Relaxed structures from a DFT study of these cases:
- solid Sn(C5H4NSe)2(Me)2 (C5H4NSe has SMILES [Se-]c1ccccn1); molecular crystal, 8 formula units per primitive cell
- gaseous Sn(C5H4NSe)2(Me)2 (C5H4NSe has SMILES [Se-]c1ccccn1); 8 formula units per primitive cell

They can include metastable forms, forms that only their symmetry keeps from distorting, and reference structures, such as a clean host or a free molecule. Many lattices were held, and may come from another functional.

The crystal (SnC12H14N2Se2), relaxed in rev-vdW-DF2 with the lattice free:
{"group": "Pna2_1", "cell": {"a": 28.584, "b": 9.364, "c": 10.943}, "sites": [["C", "4a", 0.0055, 0.471, 0.3027], ["C", "4a", 0.0138, 0.9331, 0.3313], ["C", "4a", 0.0139, 0.6658, 0.8181], ["C", "4a", 0.0262, 0.3024, 0.5005], ["C", "4a", 0.0367, 0.5212, 0.3903], ["C", "4a", 0.0477, 0.4353, 0.4911], ["C", "4a", 0.0621, 0.3191, 0.0257], ["C", "4a", 0.0793, 0.4581, 0.0295], ["C", "4a", 0.0934, 0.9106, 0.0189], ["C", "4a", 0.101, 0.2721, 0.8433], ["C", "4a", 0.1081, 0.5044, 0.9341], ["C", "4a", 0.1191, 0.4112, 0.8394], ["C", "4a", 0.1263, 0.1328, 0.3673], ["C", "4a", 0.1355, 0.2301, 0.2745], ["C", "4a", 0.1497, 0.0013, 0.3653], ["C", "4a", 0.1653, 0.6419, 0.1978], ["C", "4a", 0.1679, 0.1947, 0.1835], ["C", "4a", 0.1903, 0.0627, 0.1903], ["C", "4a", 0.2041, 0.7601, 0.7891], ["C", "4a", 0.2213, 0.8967, 0.7672], ["C", "4a", 0.2234, 0.6817, 0.8855], ["C", "4a", 0.2273, 0.3815, 0.4311], ["C", "4a", 0.2327, 0.2833, 0.8964], ["C", "4a", 0.2418, 0.2419, 0.4579], ["H", "4a", 0.0042, 0.4643, 0.7235], ["H", "4a", 0.0095, 0.8358, 0.2761], ["H", "4a", 0.0289, 0.906, 0.4207], ["H", "4a", 0.0338, 0.231, 0.5774], ["H", "4a", 0.036, 0.0111, 0.284], ["H", "4a", 0.0386, 0.2778, 0.0963], ["H", "4a", 0.0526, 0.6272, 0.3815], ["H", "4a", 0.0699, 0.5286, 0.105], ["H", "4a", 0.0724, 0.471, 0.5607], ["H", "4a", 0.0821, 0.9765, 0.0967], ["H", "4a", 0.0865, 0.7974, 0.0372], ["H", "4a", 0.1019, 0.1578, 0.4408], ["H", "4a", 0.1177, 0.3334, 0.2741], ["H", "4a", 0.1216, 0.6136, 0.9326], ["H", "4a", 0.1296, 0.6847, 0.2015], ["H", "4a", 0.1307, 0.9289, 0.0006], ["H", "4a", 0.1412, 0.4447, 0.763], ["H", "4a", 0.1651, 0.5255, 0.1862], ["H", "4a", 0.1758, 0.2683, 0.1089], ["H", "4a", 0.1765, 0.7165, 0.7312], ["H", "4a", 0.1847, 0.6936, 0.1234], ["H", "4a", 0.2075, 0.9617, 0.6922], ["H", "4a", 0.2079, 0.1973, 0.9172], ["H", "4a", 0.2113, 0.5732, 0.9039], ["H", "4a", 0.2168, 0.0315, 0.123], ["H", "4a", 0.2225, 0.3379, 0.8115], ["H", "4a", 0.2257, 0.183, 0.5334], ["H", "4a", 0.2351, 0.3603, 0.9719], ["N", "4a", 0.0037, 0.7473, 0.9158], ["N", "4a", 0.0729, 0.2285, 0.9348], ["N", "4a", 0.1813, 0.9671, 0.2791], ["N", "4a", 0.2451, 0.456, 0.3367], ["Se", "4a", 0.0563, 0.7516, 0.7033], ["Se", "4a", 0.1141, 0.1291, 0.7226], ["Se", "4a", 0.1379, 0.8581, 0.4868], ["Se", "4a", 0.1817, 0.4831, 0.5248], ["Sn", "4a", 0.0545, 0.9741, 0.8588], ["Sn", "4a", 0.1986, 0.6945, 0.3681]]}

A free molecule (12 C, 14 H, 2 N, 2 Se and 1 Sn atoms), relaxed in rev-vdW-DF2:
31
pbc="F F F"
H 3.189 0.77 1.258
H 0.608 -2.578 -2.308
H 4.281 2.325 2.896
H -0.64 -4.059 -3.903
H 0.353 3.938 3.742
H -4.277 -2.069 -2.657
H 2.819 3.944 4.163
H -3.142 -3.79 -4.073
H -0.856 -2.166 1.252
H -0.013 -1.073 2.417
H 0.879 -1.753 1.01
H 1.323 0.704 -1.619
H 0.595 2.29 -1.18
H -0.248 1.197 -2.345
N 1.276 1.485 1.603
N -1.083 -1.576 -1.656
Se -1.376 2.247 1.868
Se -3.17 -0.081 -0.611
C 2.599 1.491 1.832
C -0.478 -2.501 -2.419
C 0.488 2.346 2.275
C -2.419 -1.425 -1.741
C 3.202 2.353 2.74
C -1.171 -3.321 -3.302
C 1.015 3.252 3.212
C -3.197 -2.212 -2.608
C 2.384 3.249 3.44
C -2.56 -3.166 -3.392
C -0.092 -1.387 1.37
C 0.384 1.249 -1.45
Sn -0.669 0.319 0.185
